Relaxed structures: Al3Pt on amorphous HfSiO4

The learned potential PET-MAD made the oxide and the electrode by melting and quenching. DFT then relaxed the atoms toward forces of 0.1 eV/Å.

A periodic stack of oxide and electrode (Al56Hf19O76Pt19Si19), relaxed in r2SCAN:
189
Lattice="10.5 0 0 0 10.5 0 0 0 26.8044" pbc="T T T"
O 7.332 5.513 0
Si 3.755 4.3 0.122
O 3.222 8.557 0.078
Si 6.941 3.941 0.15
Si 2.895 10.162 0.168
O 3.237 5.849 0.331
O 7.394 8.133 0.252
O 0.219 6.196 0.659
O 6.87 0.411 0.796
Si 10.402 0.079 0.876
O 4.123 0.424 0.875
Si 3.712 7.272 1.002
O 5.308 6.987 1.129
O 1.579 0.07 1.162
O 9.736 9.211 1.376
O 7.546 3.384 1.53
O 3.491 3.537 1.534
Si 5.495 0.438 1.728
Hf 7.839 9.068 1.937
O 10.003 1.249 1.952
O 0.655 3.42 2.281
Hf 0.559 5.412 2.438
O 3.066 7.613 2.428
O 5.696 9.477 2.464
Hf 9.007 3.045 2.802
O 5.338 1.542 2.865
Hf 1.286 1.532 3.113
Si 3.445 3.897 3.098
O 9.327 4.924 3.249
O 2.524 5.192 3.294
O 7.516 7.712 3.42
O 8.109 10.341 3.469
O 2.952 2.503 3.825
O 4.835 4.079 3.946
O 0.798 6.837 3.938
O 7.767 2.355 4.241
O 5.021 6.916 4.318
O 1.614 0.102 4.38
Hf 2.919 7.135 4.358
Hf 5.607 8.89 4.411
O 10.47 2.219 4.519
Si 7.76 0.787 4.691
Hf 4.976 2.058 4.791
Si 7.88 7.448 4.985
O 3.733 9.023 4.987
O 6.21 0.418 5.128
O 9.358 7.961 5.342
O 7.515 5.877 5.398
Si 0.258 7.193 5.437
Hf 5.367 5.33 5.575
O 3.341 5.707 5.812
O 6.866 8.368 5.825
O 8.856 0.601 5.875
O 1.529 8.105 5.878
Si 10.07 1.659 6.007
O 5.933 3.324 6.103
Hf 2.374 10.082 6.118
O 3.816 1.09 6.195
O 10.462 5.832 6.256
Hf 8.83 4.845 6.625
O 0.799 0.97 6.842
O 9.526 2.937 6.88
Al 3.191 5.78 7.609
Al 6.242 3.117 7.944
Al 4.208 1.223 8.093
Al 5.565 5.545 8.51
Al 1.123 0.941 8.679
Al 6.054 9.49 8.675
Al 8.901 2.852 8.777
Pt 4.456 7.684 8.852
Pt 3.867 3.558 8.953
Pt 7.9 5.106 9.003
Al 1.398 4.584 9.146
Pt 1.644 7.048 9.139
Pt 7.052 1.117 9.158
Al 2.951 9.596 9.254
Al 9.665 6.806 9.544
Al 6.813 7.278 10.013
Pt 8.419 9.117 10.009
Al 0.44 9.163 9.954
Pt 0.448 2.684 10.294
Al 9.226 0.926 10.425
Al 3.634 5.709 10.389
Al 2.832 1.864 10.59
Al 5.642 2.464 10.552
Al 9.327 4.472 11.146
Al 4.391 8.215 11.256
Al 6.46 4.927 11.408
Al 6.786 0.155 11.638
Al 1.841 7.295 11.616
Pt 2.71 10.015 11.941
Pt 4.12 3.767 12.026
Al 8.836 7.879 12.101
Al 0.807 1.253 12.416
Al 1.518 3.99 12.379
Pt 6.364 7.362 12.612
Al 4.483 1.322 12.659
Pt 9.055 0.087 12.766
Pt 10.493 6.057 12.777
Al 4.226 6.057 13.023
Al 0.638 9.113 13.144
Al 8.008 5.427 13.489
Al 4.932 9.395 13.539
Al 8.53 2.341 13.602
Al 7.546 9.187 14.134
Al 2.553 0.079 14.542
Al 4.286 3.55 14.505
Al 1.751 6.566 14.569
Al 9.559 7.469 14.75
Al 1.091 2.387 14.843
Al 10.229 4.639 14.943
Al 6.179 6.978 15.131
Al 9.749 0.012 15.224
Al 5.295 1.193 15.186
Pt 4.028 5.83 15.498
Al 7.136 3.487 15.626
Pt 1.093 8.774 15.699
Al 3.622 8.184 16.05
Pt 5.875 9.419 16.044
Pt 9.337 2.389 16.149
Pt 8.225 5.78 16.25
Al 2.106 4.425 16.303
Pt 3.111 2.008 16.436
Al 7.927 8.258 16.863
Al 1.305 0.488 17.035
Al 7.395 0.833 16.985
Al 0.041 6.687 17.076
Al 5.982 5.296 17.251
Al 5.314 2.731 17.468
Al 4.022 10.366 17.483
Al 9.595 4.298 17.83
Al 10.086 9.249 17.971
Al 3.648 5.967 18.106
Al 2.008 8.163 18.264
Al 9.713 1.333 18.381
Pt 1.375 5.212 18.596
Al 2.69 3.15 18.685
O 8.936 4.38 19.591
O 10.058 1.823 20.131
O 9.178 7.228 20.131
O 2.211 2.559 20.376
Si 8.525 5.73 20.393
Hf 0.295 3.803 20.655
O 6.976 5.766 20.716
O 7.91 0.786 21.298
O 4.064 4.108 21.398
Si 9.389 1.376 21.594
Si 10.013 7.244 21.567
O 6.341 2.854 21.657
O 9.665 5.563 21.705
Si 2.93 3.08 21.771
O 1.074 7.49 21.809
Hf 5.854 4.762 21.997
Si 6.7 1.406 22.206
O 9.387 2.924 22.212
O 1.599 3.967 22.329
O 5.45 0.412 22.373
O 10.196 0.422 22.579
O 9.178 8.179 22.569
O 3.23 2.061 22.994
O 4.746 6.152 23.024
O 2.133 9.939 23.14
O 6.686 7.975 23.265
O 7.199 4.713 23.512
Hf 2.09 7.913 23.47
Hf 3.973 0.245 23.694
O 7.467 1.703 23.682
Si 8.172 8.267 23.846
O 4.105 8.52 23.796
Si 5.311 7.388 23.865
Hf 8.556 3.531 24.032
Hf 0.609 0.226 24.351
Hf 1.441 3.942 24.387
O 1.636 6.121 24.437
O 0.5 2.231 24.465
O 8.145 9.72 24.562
O 0.696 8.499 24.798
O 10.074 4.684 24.867
O 8.7 7.146 24.879
O 5.387 0.437 25.124
O 5.578 6.99 25.405
O 2.547 0.24 25.504
Hf 7.219 0.699 25.499
Hf 10.468 6.644 25.565
O 2.862 3.712 25.733
O 7.634 2.917 25.843
O 10.039 0.39 26.158
O 5.332 3.967 26.686
Si 6.448 6.889 26.759

A periodic stack of oxide and electrode (Al56Hf19O76Pt19Si19), relaxed in r2SCAN:
189
Lattice="10.5 0 0 0 10.5 0 0 0 26.8695" pbc="T T T"
Hf 5.506 2.868 0.043
O 8.778 8.006 0.093
O 5.487 6.19 0.242
Si 1.603 6.771 0.206
O 3.782 10.107 0.226
O 9.043 0.378 0.342
O 5.991 8.752 0.489
O 3.902 4.143 0.91
O 1.567 8.237 0.912
Si 5.266 10.156 0.855
Hf 2.028 10.361 1.126
O 8.852 5.745 1.282
Si 5.553 7.396 1.33
O 1.798 5.832 1.586
O 0.137 3.52 1.657
O 2.54 1.647 1.83
O 6.267 3.425 1.868
Hf 2.065 3.579 1.866
Si 9.191 0.506 1.968
O 4.102 7.59 1.98
O 0.285 0.232 2.438
O 6.739 7.162 2.373
O 5.311 10.465 2.426
O 8.676 1.922 2.537
Hf 8.936 3.919 2.481
Hf 8.575 7.769 2.482
O 8.393 9.701 2.494
Hf 2.263 7.367 2.866
O 2.597 9.447 3.113
O 0.227 7.684 3.277
Si 5.749 3.854 3.35
O 4.948 5.279 3.397
O 2.221 3.771 3.817
O 9.737 4.844 4.022
Hf 4.628 9.739 4.125
O 4.951 2.702 4.158
O 7.173 4.142 4.153
Hf 1.322 0.173 4.309
O 2.961 6.523 4.499
O 8.562 7.814 4.482
Si 4.58 6.343 4.62
O 5.069 7.901 4.551
Si 10.133 7.949 4.82
O 0.816 1.912 4.983
O 3.238 0.422 5.06
Si 1.69 3.25 5.248
O 0.269 9.36 5.3
O 5.767 0.085 5.606
Si 10.059 5.217 5.582
O 0.083 6.745 5.781
Hf 4.683 1.842 5.946
O 5.299 5.684 5.916
O 0.791 4.301 6.066
Hf 6.886 4.531 6.116
O 2.895 2.905 6.349
O 8.75 4.99 6.497
O 6.228 2.834 6.665
Al 6.329 10.061 7.302
Al 2.692 2.923 8.234
Al 5.268 8.02 8.627
Al 8.306 0.22 8.999
Al 4.495 0.627 8.986
Al 0.129 2.112 8.969
Al 0.233 9.43 9.197
Al 8.842 3.813 9.414
Al 4.774 4.045 9.394
Pt 2.024 0.658 9.497
Al 0.95 4.792 9.6
Al 2.896 8.859 9.664
Al 3.374 6.307 9.842
Al 8.672 8.015 10.009
Al 6.419 6.522 10.449
Pt 0.94 7.188 10.39
Pt 6.888 4.104 10.786
Al 5.691 1.89 10.918
Al 2.683 2.885 10.935
Al 5.915 9.365 10.906
Al 0.251 0.735 11.374
Pt 0.186 3.36 11.594
Al 8.911 5.597 11.568
Pt 8.296 10.18 11.55
Al 3.161 0.207 11.794
Al 8.4 2.26 11.753
Al 4.49 4.905 12.045
Al 10.201 8.374 12.213
Al 2.575 8.02 12.253
Pt 5.164 7.486 12.435
Al 1.102 5.58 12.546
Pt 4.196 2.156 13.013
Al 7.607 8.015 13.08
Al 6.5 0.662 13.228
Al 1.588 2.202 13.327
Al 6.368 3.503 13.321
Pt 1.245 10.073 13.455
Al 9.38 0.384 13.866
Pt 3.107 6.165 13.948
Pt 9.482 6.208 13.978
Al 9.92 3.62 14.055
Al 5.606 5.913 14.407
Al 5.255 9.011 14.399
Al 3.203 0.683 14.81
Pt 7.848 2.213 14.843
Al 3.576 3.779 14.783
Al 2.425 8.469 14.927
Al 10.272 8.466 14.893
Pt 7.641 9.593 15.225
Al 7.872 4.713 15.337
Al 1.133 5.997 15.438
Pt 0.546 1.651 15.612
Al 5.821 0.833 15.849
Al 8.173 7.246 15.938
Al 3.921 6.902 16.465
Pt 3.978 9.479 16.644
Al 9.698 10.309 16.781
Al 1.675 3.528 16.913
Pt 6.154 5.897 16.891
Al 6.278 3.156 16.98
Al 9.217 2.544 17.05
Pt 3.869 2.208 17.17
Al 6.278 8.555 17.225
Al 1.918 0.415 17.27
Al 0.013 7.753 17.526
Al 4.129 4.632 17.731
Pt 7.492 0.541 17.85
Pt 2.035 5.985 18.03
Pt 8.105 4.349 18.167
Al 10.309 5.115 18.398
Al 2.482 8.506 18.355
Al 5.096 0.275 18.49
Al 8.007 6.72 18.597
Al 8.495 9.158 18.901
Al 7.474 2.407 19.365
Si 3.457 2.028 19.477
O 4.08 0.495 20.104
O 1.967 2.181 20.11
Si 2.736 6.534 20.248
O 2.879 8.277 20.166
O 4.418 3.122 20.254
O 7.039 2.436 21.088
O 4.182 6.33 21.108
O 1.588 6.02 21.311
Hf 3.514 9.597 21.692
O 9.846 1.789 21.807
Hf 1.281 1.993 21.934
Hf 5.204 3.054 22.017
O 1.708 0.042 22.12
O 5.404 9.084 22.176
O 7.865 10.004 22.226
Hf 8.082 1.438 22.524
O 6.193 5.115 22.497
Si 4.72 5.875 22.566
O 3.464 2.161 22.717
Si 0.974 5.401 22.662
O 9.888 5.674 22.73
O 2.289 8.286 22.793
O 1.308 3.826 22.891
O 3.94 4.496 22.918
Si 6.856 8.932 22.906
O 7.439 7.44 23.007
O 5.98 1.573 23.258
Hf 8.083 5.604 23.444
O 8.198 3.452 23.71
O 4.301 6.91 23.77
O 3.622 10.181 23.848
O 1.808 5.988 23.942
Si 2.72 7.329 24.054
Hf 1.49 9.901 24.118
O 1.322 1.617 24.18
Hf 3.037 3.325 24.346
O 6.718 9.448 24.526
O 10.074 9.495 24.587
Hf 5.173 0.438 24.662
O 8.238 1.118 24.654
Si 8.396 2.677 25.139
O 2.188 8.322 25.215
O 4.214 2.002 25.448
O 8.366 5.859 25.376
O 4.653 4.384 25.46
Si 0.835 2.074 25.702
Hf 8.543 9.723 25.721
O 9.88 2.764 25.759
O 1.868 3.254 26.093
O 7.27 3.176 26.165
O 2.935 6.242 26.266
O 0.243 6.34 26.339
O 1.123 0.602 26.359
Si 4.194 5.338 26.685
Si 9.151 6.422 26.672
O 5.999 0.802 26.789

A periodic stack of oxide and electrode (Al56Hf19O76Pt19Si19), relaxed in r2SCAN:
189
Lattice="10.5 0 0 0 10.5 0 0 0 27.1809" pbc="T T T"
Hf 1.811 9.121 0.033
O 3.869 9.878 0.095
O 2.042 3.023 0.325
Si 8.965 8.756 0.303
O 5.598 7.688 0.457
Hf 7.68 4.103 0.573
O 8.689 10.355 0.564
O 1.339 0.268 0.911
Hf 0.331 4.332 1.014
O 4.386 1.709 1.073
O 2.806 7.754 1.359
O 7.28 2.09 1.519
O 8.706 7.828 1.595
Si 7.707 0.502 1.663
Hf 2.3 1.662 1.829
Hf 4.833 8.919 1.776
O 8.979 4.961 1.949
O 6.362 10.166 1.949
O 5.94 4.376 1.961
O 0.527 2.73 2.352
O 0.748 6.199 2.387
Hf 5.485 2.47 2.713
Si 1.982 7.242 2.679
O 3.395 10.206 2.724
O 8.652 0.435 3.045
Hf 9.237 6.627 3.089
O 3.495 2.9 3.243
O 1.26 8.655 3.204
O 5.443 7.816 3.324
Hf 5.502 5.687 3.515
O 7.36 6.234 3.822
O 3.037 6.615 3.758
Si 2.238 9.865 3.825
O 1.624 0.921 3.908
Hf 10.146 2.025 4.067
O 5.656 1.198 4.165
O 8.799 8.394 4.196
O 8.441 2.913 4.424
Si 8.712 9.994 4.425
O 5.947 3.796 4.487
O 0.821 3.355 5.046
Hf 2.777 2.795 5.115
O 9.781 5.797 5.121
Hf 6.746 7.906 5.108
O 2.805 9.208 5.149
O 9.857 0.33 5.158
O 7.277 9.939 5.202
Si 7.231 3.325 5.422
O 5.262 6.381 5.399
Hf 3.526 7.415 5.706
O 3.081 4.626 5.876
Hf 5.646 0.473 6.001
O 3.824 1.434 6.105
O 5.139 8.873 6.162
O 6.931 2.064 6.443
O 7.726 4.532 6.363
Hf 0.98 4.996 6.401
Si 8.708 5.813 6.381
O 1.733 6.911 6.615
O 7.82 7.129 6.556
O 9.789 5.617 7.601
Al 3.709 4.509 7.752
Al 3.372 1.724 7.889
Al 0.805 0.818 8.07
Al 4.74 8.836 8.082
Al 2.13 7.756 8.236
Pt 1.498 3.232 8.325
Al 7.162 1.751 8.362
Al 9.119 10.385 8.689
Pt 2.7 10.069 9.026
Pt 5.135 3.013 9.134
Pt 4.15 6.523 9.083
Pt 6.848 9.759 9.067
Al 6.509 7.257 9.206
Al 9.722 5.47 9.429
Al 9.693 2.554 9.514
Al 4.877 0.611 9.649
Al 7.273 3.895 9.963
Al 0.721 9.08 10.177
Al 3.428 4.259 10.521
Al 1.855 6.519 10.456
Al 8.605 8.418 10.469
Al 1.684 1.627 10.612
Al 3.936 8.489 10.719
Pt 0.867 4.217 10.801
Pt 7.81 6.086 10.902
Al 9.337 0.54 11.423
Al 5.183 6.187 11.526
Al 6.414 10.053 11.547
Al 5.369 2.462 11.636
Pt 3.502 0.258 11.876
Al 10.038 6.07 12.166
Pt 10.159 8.879 12.531
Al 10.118 2.859 12.584
Al 2.266 8.38 12.707
Al 7.801 4.418 12.827
Pt 7.532 1.789 12.898
Al 1.065 0.528 13.003
Pt 4.278 4.317 12.951
Al 7.164 7.381 13.017
Al 1.83 4.777 13.107
Pt 4.88 8.435 13.218
Al 3.149 2.139 13.401
Al 5.269 0.515 13.701
Al 8.075 9.933 13.731
Pt 0.848 6.86 14.207
Al 6.087 3.296 14.528
Al 5.115 6.129 14.488
Al 9.957 4.733 14.642
Pt 1.012 2.656 14.696
Al 9.055 7.66 14.835
Al 0.718 9.337 14.978
Al 8.989 1.779 15.08
Pt 7.565 5.639 15.078
Al 3.335 3.88 15.344
Al 3.121 7.813 15.257
Al 5.624 9.258 15.612
Al 3.944 1.242 15.867
Pt 8.365 9.882 16.32
Al 1.381 5.819 16.483
Al 6.6 1.108 16.698
Pt 3.782 5.801 16.791
Al 7.905 3.534 16.856
Pt 5.351 3.2 16.983
Al 0.203 3.322 17.094
Al 7.405 7.718 17.086
Al 10.38 0.552 17.19
Al 9.263 5.72 17.172
Al 2.292 9.641 17.228
Al 6.147 5.53 17.323
Al 10.286 8.265 17.303
Pt 2.067 1.632 17.437
Al 4.503 7.983 17.682
Al 3.047 3.816 18.218
Al 4.393 1.245 18.461
Al 6.322 9.684 18.571
O 3.06 3.985 20.134
O 0.52 5 20.082
O 7.066 9.581 20.361
O 8.678 6.595 20.528
O 8.697 3.898 20.581
Si 9.56 5.251 20.786
Hf 4.544 2.574 20.97
Si 1.821 4.634 21
O 6.181 3.517 21.18
O 7.877 1.502 21.346
Si 6.839 0.266 21.517
O 5.322 0.824 21.564
Si 7.706 3.103 21.565
O 2.328 5.981 21.719
Hf 7.724 7.932 21.675
O 1.489 3.497 22.119
O 9.984 5.306 22.341
O 6.123 7.11 22.426
O 2.412 8.441 22.663
O 7.343 9.808 22.775
O 3.883 3.081 23.082
O 8.015 3.509 23.113
Si 2.347 6.883 23.053
O 9.069 7.652 23.099
O 2.108 1.198 23.176
Si 2.245 2.784 23.355
Si 9.889 6.328 23.571
O 3.795 6.482 23.773
Si 5.418 6.519 23.766
Hf 2.904 9.981 23.764
O 6.087 4.998 23.944
O 0.97 6.606 23.948
O 6.266 1.53 24.057
O 4.782 9.638 24.177
Si 7.654 4.442 24.38
O 8.845 5.528 24.605
Hf 6.5 10.246 24.678
Hf 5.117 3.025 24.773
O 1.801 3.388 24.785
O 5.988 7.321 25.051
O 1.992 9.449 25.322
O 3.988 1.549 25.621
O 7.079 3.576 25.657
O 3.972 4.221 25.96
Si 2.389 4.01 26.204
O 7.819 8.432 26.316
O 6.144 0.434 26.548
Si 6.664 7.256 26.538
O 1.449 5.222 26.746
Si 4.606 0.77 26.898
O 7.308 5.859 26.943
O 10.456 8.484 26.993
O 9.46 3.575 27.088
